Relaxed surfaces of Zr5N4 (P-3m1)

Miller indices refer to the conventional cell with roughly a = 3.3 Å, c = 13.2 Å. A slab's termination, or an adsorbate's site, needn't be the most stable one. Unless it was free, the lattice is the bulk crystal's, which may come from another functional.

A (0001) slab (4 N and 5 Zr atoms), relaxed in RPBE:
9
Lattice="3.281 0 0 -1.6405 2.8414 0 0 0 25.5742" pbc="T T F"
Zr 0 1.894 7.537
N 0 0 8.801
Zr 1.64 0.947 10.099
N 0 1.894 11.462
Zr 0 0 12.787
N 1.64 0.947 14.112
Zr 0 1.894 15.475
N 0 0 16.773
Zr 1.64 0.947 18.037

A (0001) slab with CO added as an adsorbate (1 C, 16 N, 1 O and 20 Zr atoms), relaxed in RPBE with the first 20 atoms held:
38
Lattice="6.562 0 0 -3.281 5.6828 0 0 0 25.5742" pbc="T T F"
Zr 0 1.894 6.287
Zr 3.281 1.894 6.287
Zr -1.64 4.736 6.287
Zr 1.64 4.736 6.287
N 0 0 7.551
N 3.281 0 7.551
N -1.64 2.841 7.551
N 1.64 2.841 7.551
Zr 1.64 0.947 8.849
Zr 4.921 0.947 8.849
Zr 0 3.789 8.849
Zr 3.281 3.789 8.849
N 0 1.894 10.212
N 3.281 1.894 10.212
N -1.64 4.736 10.212
N 1.64 4.736 10.212
Zr 0 0 11.537
Zr 3.281 0 11.537
Zr -1.64 2.841 11.537
Zr 1.64 2.841 11.537
N 1.643 0.945 12.86
N 4.926 0.952 12.865
N -0.002 3.783 12.865
N 3.276 3.792 12.867
Zr 0.003 1.892 14.199
Zr 3.297 1.907 14.202
Zr -1.644 4.715 14.202
Zr 1.636 4.738 14.182
N -0.001 0.003 15.522
N 3.281 0 15.527
N -1.629 2.834 15.503
N 1.637 2.841 15.522
Zr 1.697 0.914 16.81
Zr 4.931 0.951 16.829
Zr 0 3.778 16.829
Zr 3.172 3.85 16.88
C 1.669 4.718 18.094
O 0.523 5.381 18.41

A (0001) slab with CO added as an adsorbate (1 C, 16 N, 1 O and 20 Zr atoms), relaxed in RPBE with the first 20 atoms held:
38
Lattice="6.562 0 0 -3.281 5.6828 0 0 0 25.5742" pbc="T T F"
Zr 0 1.894 6.287
Zr 3.281 1.894 6.287
Zr -1.64 4.736 6.287
Zr 1.64 4.736 6.287
N 0 0 7.551
N 3.281 0 7.551
N -1.64 2.841 7.551
N 1.64 2.841 7.551
Zr 1.64 0.947 8.849
Zr 4.921 0.947 8.849
Zr 0 3.789 8.849
Zr 3.281 3.789 8.849
N 0 1.894 10.212
N 3.281 1.894 10.212
N -1.64 4.736 10.212
N 1.64 4.736 10.212
Zr 0 0 11.537
Zr 3.281 0 11.537
Zr -1.64 2.841 11.537
Zr 1.64 2.841 11.537
N 1.64 0.947 12.853
N 4.917 0.95 12.863
N 0.003 3.79 12.862
N 3.281 3.783 12.863
Zr -0.007 1.912 14.223
Zr 3.272 1.889 14.244
Zr -1.629 4.721 14.223
Zr 1.643 4.737 14.188
N 3.264 5.673 15.42
N 1.628 2.84 15.535
N -1.618 2.854 15.542
N -0.007 5.672 15.535
Zr 4.93 0.958 16.802
Zr 0.059 3.823 16.785
Zr 3.295 3.791 16.802
Zr 1.446 0.835 16.956
C 3.202 5.637 18.189
O 2.004 4.946 18.304
